Relaxed structures: Fm-3m HfN(100) on Pm-3m TiRu(100)

1 cell of HfN(100) on 1 of TiRu(100), with [01-1] along [010]; the film is strained by −4.0% and −4.0% in the plane and +1.4% along its normal. The learned potential PET-MAD placed the film on the substrate, for up to three pairs of terminations. DFT then relaxed up to 6 Å on each side of the interface, with the rest of the substrate held and the rest of the film rigid, and the same atoms of each slab alone.

The interface (6 Hf, 6 N, 4 Ru and 4 Ti atoms), relaxed in r2SCAN+rVV10:
20
Lattice="3.0636 0 0 0 3.0636 0 0 0 38.4" pbc="T T F"
Ti 0.002 0.002 7.092
Ru 1.532 1.528 8.504
Ti 0.001 0 10.092
Ru 1.533 1.531 11.6
Ti 0.001 0 13.126
Ru 1.532 1.533 14.642
Ti 0.001 0.002 16.184
Ru 1.533 1.534 17.635
Hf 0 0.003 19.491
N 1.532 1.535 19.826
N 0 0.004 21.9
Hf 1.532 1.536 22.039
Hf 0.001 0.004 24.268
N 1.532 1.536 24.357
N 0.001 0.004 26.587
Hf 1.533 1.536 26.587
Hf 0.003 0.003 28.873
N 1.536 1.535 28.875
Hf 1.538 1.536 31.057
N 0.007 0.004 31.306

The strained slab of Fm-3m HfN(100) alone (6 Hf and 6 N atoms), relaxed in r2SCAN+rVV10:
12
Lattice="3.0636 0 0 0 3.0636 0 0 0 25.6" pbc="T T F"
N 1.532 1.539 6.969
Hf 0 0.007 7.192
N 3.063 0.007 9.365
Hf 1.532 1.539 9.389
Hf 3.063 0.007 11.613
N 1.53 1.539 11.692
N 3.063 0.008 13.939
Hf 1.531 1.54 13.939
Hf 0 0.007 16.225
N 1.534 1.539 16.227
Hf 1.536 1.54 18.409
N 0.005 0.008 18.658

The interface (6 Hf, 6 N, 4 Ru and 4 Ti atoms), relaxed in r2SCAN+rVV10:
20
Lattice="3.0636 0 0 0 3.0636 0 0 0 38.4" pbc="T T F"
Ru 1.532 1.531 7.141
Ti 3.062 3.061 8.371
Ru 1.532 1.531 10.02
Ti 3.062 3.063 11.48
Ru 1.529 1.532 13.044
Ti 3.06 0 14.537
Ru 1.527 1.533 16.096
Ti 3.058 0.002 17.534
Hf 1.526 1.534 19.489
N 3.058 0.002 19.764
Hf 3.057 0.003 21.936
N 1.525 1.534 21.913
N 3.057 0.002 24.28
Hf 1.525 1.534 24.253
Hf 3.058 0.002 26.552
N 1.526 1.534 26.552
N 3.061 0.002 28.84
Hf 1.528 1.533 28.838
Hf 3.063 0.003 31.022
N 1.532 1.534 31.271
